Relaxed structures from a DFT study of CH3NCH adsorbed on Al-terminated θ-CuAl2(001)

They can include metastable forms and reference structures, such as a clean host or a free molecule. Learned potentials proposed many of the starting structures, and made any amorphous part.

A slab (Al64C2Cu24H4N), relaxed in rev-vdW-DF2 with the first 48 atoms held:
95
Lattice="12.0884 0 0 0 12.0884 0 0 0 25" pbc="T T F"
Al 3.979 0.957 6
Al 10.023 0.957 6
Al 0.957 2.065 6
Al 7.001 2.065 6
Al 5.088 3.979 6
Al 11.132 3.979 6
Al 2.065 5.088 6
Al 8.11 5.088 6
Al 3.979 7.001 6
Al 10.023 7.001 6
Al 0.957 8.11 6
Al 7.001 8.11 6
Al 5.088 10.023 6
Al 11.132 10.023 6
Al 2.065 11.132 6
Al 8.11 11.132 6
Cu 0 0 7.218
Cu 6.044 0 7.218
Cu 3.022 3.022 7.218
Cu 9.066 3.022 7.218
Cu 0 6.044 7.218
Cu 6.044 6.044 7.218
Cu 3.022 9.066 7.218
Cu 9.066 9.066 7.218
Al 2.065 0.957 8.435
Al 8.11 0.957 8.435
Al 5.088 2.065 8.435
Al 11.132 2.065 8.435
Al 0.957 3.979 8.435
Al 7.001 3.979 8.435
Al 3.979 5.088 8.435
Al 10.023 5.088 8.435
Al 2.065 7.001 8.435
Al 8.11 7.001 8.435
Al 5.088 8.11 8.435
Al 11.132 8.11 8.435
Al 0.957 10.023 8.435
Al 7.001 10.023 8.435
Al 3.979 11.132 8.435
Al 10.023 11.132 8.435
Cu 0 0 9.653
Cu 6.044 0 9.653
Cu 3.022 3.022 9.653
Cu 9.066 3.022 9.653
Cu 0 6.044 9.653
Cu 6.044 6.044 9.653
Cu 3.022 9.066 9.653
Cu 9.066 9.066 9.653
Al 3.961 0.958 10.816
Al 10.028 0.961 10.841
Al 0.948 2.078 10.806
Al 6.988 2.089 10.819
Al 5.087 3.987 10.801
Al 11.153 3.965 10.812
Al 8.12 5.097 10.814
Al 3.943 6.969 10.845
Al 10.021 6.981 10.819
Al 0.968 8.106 10.803
Al 7.002 8.124 10.823
Al 5.105 10.026 10.823
Al 11.156 10.01 10.815
Al 8.129 11.149 10.806
Al 2.076 11.153 10.807
Al 2.052 5.077 10.92
Cu 6.031 0.024 12.123
Cu 12.081 0.004 12.125
Cu 3.014 3.033 12.102
Cu 9.069 3.014 12.127
Cu 0.01 6.022 12.105
Cu 6.031 6.074 12.137
Cu 9.103 9.046 12.127
Cu 3.052 9.079 12.127
Al 8.135 0.918 13.099
Al 2.038 0.994 13.145
Al 5.112 2.128 13.097
Al 11.239 2.175 13.082
Al 6.989 3.978 13.114
Al 10.032 5.079 13.122
Al 8.174 6.942 13.098
Al 11.206 8.115 13.111
Al 5.208 8.239 13.065
Al 0.952 10.022 13.109
Al 7.06 10.072 13.137
Al 3.906 11.224 13.088
Al 9.989 11.154 13.1
Al 4.061 5.031 13.173
Al 1.957 7.156 13.234
Al 1.026 3.969 13.378
C 2.771 5.782 14.542
N 1.74 4.856 14.858
H 3.234 6.255 15.428
C 1.05 5.08 16.111
H 0.533 6.066 16.114
H 0.298 4.295 16.281
H 1.756 5.079 16.961

A slab (Al64C2Cu24H4N), relaxed in rev-vdW-DF2 with the first 48 atoms held:
95
Lattice="12.0884 0 0 0 12.0884 0 0 0 25" pbc="T T F"
Al 3.979 0.957 6
Al 10.023 0.957 6
Al 0.957 2.065 6
Al 7.001 2.065 6
Al 5.088 3.979 6
Al 11.132 3.979 6
Al 2.065 5.088 6
Al 8.11 5.088 6
Al 3.979 7.001 6
Al 10.023 7.001 6
Al 0.957 8.11 6
Al 7.001 8.11 6
Al 5.088 10.023 6
Al 11.132 10.023 6
Al 2.065 11.132 6
Al 8.11 11.132 6
Cu 0 0 7.218
Cu 6.044 0 7.218
Cu 3.022 3.022 7.218
Cu 9.066 3.022 7.218
Cu 0 6.044 7.218
Cu 6.044 6.044 7.218
Cu 3.022 9.066 7.218
Cu 9.066 9.066 7.218
Al 2.065 0.957 8.435
Al 8.11 0.957 8.435
Al 5.088 2.065 8.435
Al 11.132 2.065 8.435
Al 0.957 3.979 8.435
Al 7.001 3.979 8.435
Al 3.979 5.088 8.435
Al 10.023 5.088 8.435
Al 2.065 7.001 8.435
Al 8.11 7.001 8.435
Al 5.088 8.11 8.435
Al 11.132 8.11 8.435
Al 0.957 10.023 8.435
Al 7.001 10.023 8.435
Al 3.979 11.132 8.435
Al 10.023 11.132 8.435
Cu 0 0 9.653
Cu 6.044 0 9.653
Cu 3.022 3.022 9.653
Cu 9.066 3.022 9.653
Cu 0 6.044 9.653
Cu 6.044 6.044 9.653
Cu 3.022 9.066 9.653
Cu 9.066 9.066 9.653
Al 10.006 0.929 10.804
Al 0.956 2.073 10.779
Al 6.977 2.07 10.825
Al 5.092 3.979 10.822
Al 11.142 3.98 10.82
Al 2.064 5.103 10.806
Al 8.135 5.118 10.805
Al 3.962 6.974 10.789
Al 0.952 8.131 10.79
Al 6.996 8.134 10.81
Al 5.08 10.036 10.811
Al 11.156 10.032 10.795
Al 8.106 11.14 10.82
Al 3.929 0.924 10.862
Al 10.034 7.024 10.88
Al 2.066 11.118 10.89
Cu 0.043 0.001 12.125
Cu 3.01 3.042 12.125
Cu 9.056 3.016 12.11
Cu 6.046 6.057 12.111
Cu 3.035 9.016 12.061
Cu 5.965 0.002 12.175
Cu 12.065 6.101 12.152
Cu 9.109 9.074 12.153
Al 8.128 0.913 13.1
Al 11.096 2.086 13.094
Al 5.15 2.177 13.073
Al 0.883 4.011 13.089
Al 7.011 3.999 13.121
Al 9.967 5.113 13.109
Al 3.943 5.155 13.104
Al 2.065 7.01 13.133
Al 8.128 6.982 13.114
Al 5.117 8.105 13.092
Al 11.417 8.414 13.07
Al 6.994 9.988 13.109
Al 10.022 11.174 13.113
Al 1.704 1.362 13.355
Al 1.296 10.263 13.447
Al 4.183 10.805 13.369
C 2.635 11.233 14.689
N 2.413 0.537 14.84
H 2.819 10.722 15.655
C 2.943 1.169 16.034
H 2.72 2.246 16.031
H 4.043 1.041 16.102
H 2.502 0.724 16.946

A slab (Al64C2Cu24H4N), relaxed in rev-vdW-DF2 with the first 48 atoms held:
95
Lattice="12.0884 0 0 0 12.0884 0 0 0 25" pbc="T T F"
Al 3.979 0.957 6
Al 10.023 0.957 6
Al 0.957 2.065 6
Al 7.001 2.065 6
Al 5.088 3.979 6
Al 11.132 3.979 6
Al 2.065 5.088 6
Al 8.11 5.088 6
Al 3.979 7.001 6
Al 10.023 7.001 6
Al 0.957 8.11 6
Al 7.001 8.11 6
Al 5.088 10.023 6
Al 11.132 10.023 6
Al 2.065 11.132 6
Al 8.11 11.132 6
Cu 0 0 7.218
Cu 6.044 0 7.218
Cu 3.022 3.022 7.218
Cu 9.066 3.022 7.218
Cu 0 6.044 7.218
Cu 6.044 6.044 7.218
Cu 3.022 9.066 7.218
Cu 9.066 9.066 7.218
Al 2.065 0.957 8.435
Al 8.11 0.957 8.435
Al 5.088 2.065 8.435
Al 11.132 2.065 8.435
Al 0.957 3.979 8.435
Al 7.001 3.979 8.435
Al 3.979 5.088 8.435
Al 10.023 5.088 8.435
Al 2.065 7.001 8.435
Al 8.11 7.001 8.435
Al 5.088 8.11 8.435
Al 11.132 8.11 8.435
Al 0.957 10.023 8.435
Al 7.001 10.023 8.435
Al 3.979 11.132 8.435
Al 10.023 11.132 8.435
Cu 0 0 9.653
Cu 6.044 0 9.653
Cu 3.022 3.022 9.653
Cu 9.066 3.022 9.653
Cu 0 6.044 9.653
Cu 6.044 6.044 9.653
Cu 3.022 9.066 9.653
Cu 9.066 9.066 9.653
Al 9.986 0.936 10.79
Al 3.995 0.979 10.777
Al 0.946 2.077 10.764
Al 6.984 2.086 10.802
Al 11.13 3.958 10.81
Al 2.077 5.089 10.84
Al 8.084 5.076 10.826
Al 3.947 7.008 10.808
Al 9.986 6.972 10.811
Al 0.936 8.135 10.796
Al 6.985 8.111 10.817
Al 5.109 10.002 10.8
Al 11.112 10 10.815
Al 8.099 11.135 10.827
Al 2.062 11.191 10.8
Al 5.078 3.958 10.89
Cu 6.037 -0.001 12.118
Cu 9.047 3.035 12.105
Cu 6.024 6.068 12.111
Cu 12.072 6.051 12.104
Cu 9.039 9.049 12.119
Cu 3.008 9.176 12.145
Cu 12.014 12.046 12.103
Cu 3.019 2.98 12.245
Al 3.85 11.349 12.936
Al 0.824 9.928 13.047
Al 8.13 0.959 13.118
Al 11.033 2.049 13.129
Al 0.821 3.971 13.076
Al 9.989 5.114 13.112
Al 3.869 5.269 13.065
Al 8.119 6.963 13.113
Al 2.008 7.1 13.136
Al 5.06 8.133 13.127
Al 11.084 8.072 13.137
Al 6.938 9.962 13.109
Al 9.924 11.142 13.105
Al 7.034 4.049 13.171
Al 1.573 1.228 13.25
Al 5.373 2.073 13.256
C 3.598 1.886 14.073
N 3.027 0.498 14.241
H 3.323 2.505 14.945
C 2.995 0.038 15.643
H 2.505 11.142 15.7
H 4.021 12.043 16.042
H 2.436 0.748 16.274
